Relaxed structures: I-42m Cu2CdGeTe4(001) on P4/nmm BaZrN2(001)

1 cell of Cu2CdGeTe4(001) on 2 of BaZrN2(001), with [100] along [110]; the film is strained by −4.3% and −4.3% in the plane and +5.7% along its normal. The learned potential PET-MAD placed the film on the substrate, for up to three pairs of terminations. DFT then relaxed up to 6 Å on each side of the interface, with the rest of the substrate held and the rest of the film rigid, and the same atoms of each slab alone.

The interface (12 Ba, 4 Cd, 8 Cu, 4 Ge, 24 N, 16 Te and 12 Zr atoms), relaxed in r2SCAN+rVV10:
80
Lattice="4.1627 4.1627 0 -4.1627 4.1627 0 0 0 61.44" pbc="T T F"
Ba 0.007 2.078 6.58
Ba 0.008 6.241 6.58
N -2.086 4.157 6.928
N 2.077 4.157 6.928
Zr -2.081 4.161 8.904
Zr 2.082 4.161 8.904
N 0.002 4.159 9.638
N -2.082 6.242 9.641
N 2.081 6.242 9.641
N 0.002 8.322 9.638
Zr 0 2.081 10.362
Zr 0 6.244 10.362
N 0 2.081 12.351
N 0 6.244 12.351
Ba -2.081 4.163 12.534
Ba 2.081 4.163 12.534
Ba 0 2.081 15.079
Ba 0 6.244 15.079
N -2.081 4.163 15.261
N 2.081 4.163 15.261
Zr -2.081 4.163 17.253
Zr 2.081 4.163 17.253
N 0 0 17.987
N -2.081 2.081 17.987
N 2.081 2.081 17.987
N 0 4.163 17.987
Zr 0 2.081 18.721
Zr 0 6.244 18.721
N 0 2.081 20.713
N 0 6.244 20.713
Ba -2.081 4.163 20.895
Ba 2.081 4.163 20.895
Ba 0 2.081 23.44
Ba 0 6.244 23.44
N -2.081 4.163 23.623
N 2.081 4.163 23.623
Zr -2.08 4.162 25.613
Zr 2.082 4.163 25.612
N 0 0.018 26.332
N -2.058 2.082 26.345
N 2.061 2.082 26.34
N 0.001 4.144 26.34
Zr 0.002 2.08 27.093
Zr 0 6.245 27.058
N -0.013 6.269 28.994
N 0.003 2.076 29.119
Ba -2.078 4.15 29.366
Ba 2.105 4.14 29.377
Cu 0.01 2.078 31.01
Te -3.978 4.07 32.4
Te -0.151 4.257 32.393
Cd 2.096 4.166 34.04
Ge -2.061 4.166 34.164
Te -2.066 2.157 35.824
Te -2.063 6.174 35.824
Cu 0.017 2.083 37.249
Cu 0.015 6.25 37.25
Te 0.131 4.165 38.686
Te 4.08 4.167 38.692
Cd -2.056 4.163 40.405
Ge 2.103 4.164 40.405
Te 2.098 2.187 42.121
Te 2.098 6.139 42.12
Cu 0.015 2.087 43.562
Cu 0.017 6.245 43.56
Te -4.032 4.165 44.998
Te -0.083 4.167 45.003
Ge -2.059 4.164 46.716
Cd 2.107 4.163 46.716
Te -2.065 2.187 48.432
Te -2.064 6.139 48.431
Cu 0.017 2.083 49.872
Cu 0.015 6.25 49.873
Te 0.09 4.18 51.303
Te 4.115 4.153 51.308
Ge 2.101 4.158 52.967
Cd -2.059 4.161 53.126
Te -1.749 1.884 54.733
Te 1.81 2.27 54.739
Cu 0.031 6.246 54.805

The strained slab of I-42m Cu2CdGeTe4(001) alone (4 Cd, 8 Cu, 4 Ge and 16 Te atoms), relaxed in r2SCAN+rVV10:
32
Lattice="4.1627 4.1627 0 -4.1627 4.1627 0 0 0 35.84" pbc="T T F"
Cu 0.029 2.085 6.668
Te -0.153 4.46 6.744
Te 0.211 8.035 6.745
Cd 2.11 4.163 8.381
Ge -2.052 4.162 8.524
Te -2.043 2.151 10.188
Te -2.071 6.173 10.187
Cu 0.025 2.076 11.613
Cu 0.023 6.244 11.614
Te 0.139 4.159 13.05
Te 4.088 4.161 13.056
Cd -2.048 4.157 14.769
Ge 2.111 4.157 14.769
Te 2.106 2.181 16.485
Te 2.106 6.133 16.484
Cu 0.023 2.081 17.926
Cu 0.025 6.239 17.924
Te -4.024 4.159 19.362
Te -0.075 4.161 19.367
Ge -2.051 4.157 21.08
Cd 2.115 4.157 21.08
Te -2.057 2.181 22.796
Te -2.057 6.133 22.795
Cu 0.025 2.076 24.236
Cu 0.023 6.244 24.238
Te 4.123 4.147 25.672
Te 0.098 4.173 25.667
Ge 2.109 4.152 27.331
Cd -2.051 4.155 27.49
Te -1.741 1.878 29.097
Te 1.818 2.264 29.103
Cu 0.038 6.239 29.169
